Relaxed surfaces of Y2AuGe (Amm2)

Miller indices refer to the conventional cell with roughly a = 4.3 Å, b = 4.1 Å, c = 11.0 Å. A slab's termination, or an adsorbate's site, needn't be the most stable one. Unless it was free, the lattice is the bulk crystal's, which may come from another functional.

A (111) slab (3 Au, 3 Ge and 6 Y atoms), relaxed in r2SCAN with the first 6 atoms held:
12
Lattice="5.8079 0 0 -1.44 5.7363 0 0 0 21.945" pbc="T T F"
Ge 0.03 0.266 6.47
Y -0.12 3.215 6.637
Y 2.895 0.902 7.191
Au 2.708 3.931 7.322
Ge 4.53 2.728 9.251
Y 4.361 5.735 9.405
Y 1.559 3.409 9.964
Au 2.824 0.686 10.172
Y 4.342 2.596 12.16
Ge 3.082 5.354 12.218
Y 1.589 0.207 12.767
Au 1.377 3.196 12.828

A (111) slab with O added as an adsorbate (3 Au, 3 Ge, 1 O and 6 Y atoms), relaxed in r2SCAN with the first 6 atoms held:
13
Lattice="5.8079 0 0 -1.44 5.7363 0 0 0 21.945" pbc="T T F"
Ge 0.03 0.266 6.47
Y -0.12 3.215 6.637
Y 2.895 0.902 7.191
Au 2.708 3.931 7.322
Ge 4.53 2.728 9.251
Y 4.361 5.735 9.405
Y 1.553 3.402 10.024
Au 2.845 0.673 10.161
Ge 3.146 5.156 12.004
Y 4.286 2.417 12.384
Y 1.658 0.186 12.873
Au 1.244 3.262 12.933
O 2.823 1.679 13.667

A (111) slab with O added as an adsorbate (3 Au, 3 Ge, 1 O and 6 Y atoms), relaxed in r2SCAN with the first 6 atoms held:
13
Lattice="5.8079 0 0 -1.44 5.7363 0 0 0 21.945" pbc="T T F"
Au 1.371 3.199 6.564
Y 1.587 0.212 6.656
Ge 3.083 5.36 7.216
Y 4.341 2.599 7.269
Au 2.808 0.705 9.251
Y 1.554 3.439 9.401
Y -0.001 0.012 9.929
Ge 4.512 2.731 10.179
Au 2.728 3.988 12.043
Y 2.981 0.956 12.334
Ge 0.128 0.114 12.938
Y -0.136 3.116 12.867
O 4.66 1.412 13.628
